Relaxed structures: Fm-3m ZrN(100) on Fm-3m InTe(100)

9 cells of ZrN(100) on 5 of InTe(100), with [01-1] along [01-3]; the film is strained by +0.9% and +0.9% in the plane and +0.0% along its normal. The learned potential PET-MAD placed the film on the substrate, for up to three pairs of terminations. DFT then relaxed up to 6 Å on each side of the interface, with the rest of the substrate held and the rest of the film rigid, and the same atoms of each slab alone.

The interface (20 In, 54 N, 20 Te and 54 Zr atoms), relaxed in r2SCAN+rVV10:
148
Lattice="4.3823 8.7645 0 -8.7645 4.3823 0 0 0 38.4" pbc="T T F"
Te -4.385 4.377 7.18
Te -0.003 4.377 7.18
Te -4.385 8.76 7.18
Te -0.003 8.76 7.18
Te 4.38 8.76 7.18
In -2.194 2.183 7.465
In -6.577 6.565 7.465
In -2.194 6.565 7.465
In 2.188 6.565 7.465
In -2.194 10.947 7.465
In -4.381 4.377 10.293
In 0.001 4.377 10.293
In -4.381 8.759 10.293
In 0.001 8.759 10.293
In -4.381 13.142 10.293
Te -2.191 2.188 10.477
Te -6.574 6.57 10.477
Te -2.191 6.57 10.477
Te 2.191 6.57 10.477
Te -2.191 10.952 10.477
Te -4.361 8.754 13.392
In -2.165 2.179 13.588
In -2.233 6.504 13.589
In -6.608 6.624 13.59
In 2.278 6.622 13.591
In -2.108 10.878 13.59
Te -8.609 4.364 13.766
Te -4.484 4.37 13.768
Te 0.029 4.5 13.768
Te 0.025 8.625 13.765
In -4.354 8.753 16.248
Te -2.161 2.174 16.724
In -4.442 4.337 16.732
In -8.648 4.403 16.733
In -0.008 4.455 16.732
In 0.059 8.66 16.732
Te 2.54 6.546 16.808
Te -2.48 6.58 16.802
Te -6.527 6.878 16.805
Te -2.176 10.624 16.804
Zr -2.144 2.173 19.706
Zr -5.075 3.627 19.715
Zr -7.975 5.102 19.713
Zr -0.69 5.105 19.718
Zr -3.588 6.539 19.692
Zr -6.542 8.001 19.692
Zr 0.785 8.004 19.712
N -4.335 8.747 19.708
Zr -2.126 9.492 19.689
Zr -5.08 10.955 19.69
N 0.04 2.882 19.786
N -2.853 4.357 19.786
N -5.777 5.798 19.82
N 1.481 5.805 19.821
N -1.386 7.302 19.819
N 2.947 8.754 19.786
N 0.055 10.229 19.786
N -2.892 11.696 19.82
N -2.143 2.173 21.947
N -5.063 3.634 21.937
N -7.988 5.094 21.936
N -0.682 5.093 21.938
N -3.603 6.556 21.919
N -6.525 8.015 21.919
N 0.778 8.017 21.936
N -2.144 9.478 21.917
N -5.066 10.937 21.917
Zr 0.046 2.904 22.027
Zr -2.876 4.362 22.027
Zr -5.792 5.824 22.03
Zr 1.508 5.823 22.029
Zr -1.412 7.288 22.029
Zr -4.334 8.747 22.009
Zr 2.971 8.748 22.026
Zr 0.05 10.204 22.026
Zr -2.876 11.669 22.029
Zr -2.143 2.173 24.279
N 0.048 2.903 24.279
Zr -5.064 3.634 24.279
N -2.873 4.364 24.279
Zr -7.986 5.095 24.279
Zr -0.682 5.095 24.279
N -5.795 5.825 24.279
N 1.509 5.825 24.279
Zr -3.604 6.555 24.279
N -1.413 7.286 24.279
Zr -6.525 8.016 24.279
Zr 0.779 8.016 24.279
N -4.334 8.746 24.279
N 2.97 8.747 24.279
Zr -2.143 9.477 24.279
N 0.048 10.207 24.279
Zr -5.064 10.938 24.279
N -2.873 11.668 24.279
N -2.143 2.173 26.568
Zr 0.048 2.903 26.568
N -5.064 3.634 26.568
Zr -2.873 4.364 26.568
N -7.986 5.095 26.568
N -0.682 5.095 26.568
Zr -5.795 5.825 26.568
Zr 1.509 5.825 26.568
N -3.604 6.555 26.568
Zr -1.413 7.286 26.568
N -6.525 8.016 26.568
N 0.779 8.016 26.568
Zr -4.334 8.746 26.568
Zr 2.97 8.747 26.568
N -2.143 9.477 26.568
Zr 0.048 10.207 26.568
N -5.064 10.938 26.568
Zr -2.873 11.668 26.568
Zr -2.144 2.173 28.839
Zr -5.065 3.634 28.839
Zr -7.987 5.094 28.839
Zr -0.683 5.094 28.839
Zr -3.604 6.555 28.839
Zr -6.526 8.016 28.839
Zr 0.778 8.016 28.839
Zr -2.144 9.477 28.839
Zr -5.065 10.937 28.839
N 0.049 2.902 28.872
N -2.872 4.363 28.872
N -5.794 5.824 28.872
N 1.51 5.824 28.872
N -1.411 7.284 28.872
N -4.333 8.745 28.872
N 2.971 8.745 28.872
N 0.05 10.206 28.872
N -2.872 11.667 28.872
Zr 0.048 2.903 31.017
Zr -2.873 4.364 31.017
Zr -5.794 5.825 31.017
Zr 1.509 5.825 31.017
Zr -1.412 7.286 31.017
Zr -4.334 8.746 31.017
Zr 2.97 8.746 31.017
Zr 0.048 10.207 31.017
Zr -2.873 11.668 31.017
N -2.141 2.172 31.21
N -5.062 3.633 31.21
N -7.984 5.094 31.21
N -0.68 5.094 31.21
N -3.601 6.555 31.21
N -6.523 8.015 31.21
N 0.781 8.015 31.21
N -2.141 9.476 31.21
N -5.062 10.937 31.21

The strained slab of Fm-3m ZrN(100) alone (54 N and 54 Zr atoms), relaxed in r2SCAN+rVV10:
108
Lattice="4.3823 8.7645 0 -8.7645 4.3823 0 0 0 25.6" pbc="T T F"
N 0.053 2.903 7.072
N -2.869 4.364 7.073
N -5.79 5.825 7.073
N 1.513 5.825 7.073
N -1.408 7.286 7.072
N -4.33 8.746 7.072
N 2.974 8.746 7.072
N 0.053 10.207 7.072
N -2.869 11.668 7.072
Zr -2.139 2.173 7.229
Zr -5.06 3.634 7.228
Zr -7.982 5.095 7.228
Zr -0.678 5.094 7.228
Zr -3.599 6.555 7.228
Zr -6.521 8.016 7.228
Zr 0.783 8.016 7.228
Zr -2.139 9.477 7.229
Zr -5.06 10.938 7.228
N -2.139 2.173 9.352
Zr 0.053 2.903 9.428
N -5.06 3.634 9.352
Zr -2.869 4.364 9.428
N -7.982 5.095 9.352
N -0.678 5.095 9.352
Zr -5.791 5.825 9.428
Zr 1.513 5.825 9.428
N -3.599 6.555 9.352
Zr -1.408 7.286 9.428
N -6.521 8.016 9.352
N 0.783 8.016 9.352
Zr -4.33 8.746 9.428
Zr 2.974 8.747 9.428
N -2.139 9.477 9.352
Zr 0.052 10.207 9.428
N -5.06 10.938 9.352
Zr -2.869 11.668 9.428
Zr -2.139 2.173 11.656
N 0.052 2.903 11.656
Zr -5.06 3.634 11.656
N -2.869 4.364 11.656
Zr -7.982 5.095 11.656
Zr -0.678 5.095 11.656
N -5.79 5.825 11.656
N 1.513 5.825 11.656
Zr -3.599 6.555 11.656
N -1.408 7.286 11.656
Zr -6.521 8.016 11.656
Zr 0.783 8.016 11.656
N -4.33 8.747 11.656
N 2.974 8.747 11.656
Zr -2.139 9.477 11.656
N 0.052 10.207 11.656
Zr -5.06 10.938 11.656
N -2.869 11.668 11.656
N -2.139 2.173 13.945
Zr 0.052 2.903 13.945
N -5.06 3.634 13.945
Zr -2.869 4.364 13.945
N -7.982 5.095 13.945
N -0.678 5.095 13.945
Zr -5.79 5.825 13.945
Zr 1.513 5.825 13.945
N -3.599 6.555 13.945
Zr -1.408 7.286 13.945
N -6.521 8.016 13.945
N 0.783 8.016 13.945
Zr -4.33 8.747 13.945
Zr 2.974 8.747 13.945
N -2.139 9.477 13.945
Zr 0.052 10.207 13.945
N -5.06 10.938 13.945
Zr -2.869 11.668 13.945
Zr -2.139 2.173 16.215
N 0.054 2.902 16.249
Zr -5.061 3.634 16.215
N -2.868 4.363 16.249
Zr -7.982 5.094 16.215
Zr -0.679 5.094 16.215
N -5.789 5.824 16.249
N 1.515 5.824 16.249
Zr -3.6 6.555 16.215
N -1.407 7.284 16.249
Zr -6.522 8.016 16.215
Zr 0.782 8.016 16.215
N -4.328 8.745 16.249
N 2.975 8.745 16.249
Zr -2.139 9.477 16.215
N 0.054 10.206 16.249
Zr -5.061 10.937 16.215
N -2.868 11.667 16.249
Zr 0.053 2.903 18.393
Zr -2.869 4.364 18.393
Zr -5.79 5.825 18.393
Zr 1.514 5.825 18.393
Zr -1.408 7.285 18.393
Zr -4.329 8.746 18.393
Zr 2.974 8.746 18.393
Zr 0.053 10.207 18.393
Zr -2.869 11.668 18.393
N -2.136 2.172 18.587
N -5.058 3.633 18.587
N -7.979 5.094 18.587
N -0.675 5.094 18.587
N -3.597 6.555 18.587
N -6.519 8.016 18.587
N 0.785 8.016 18.587
N -2.136 9.476 18.587
N -5.058 10.937 18.587
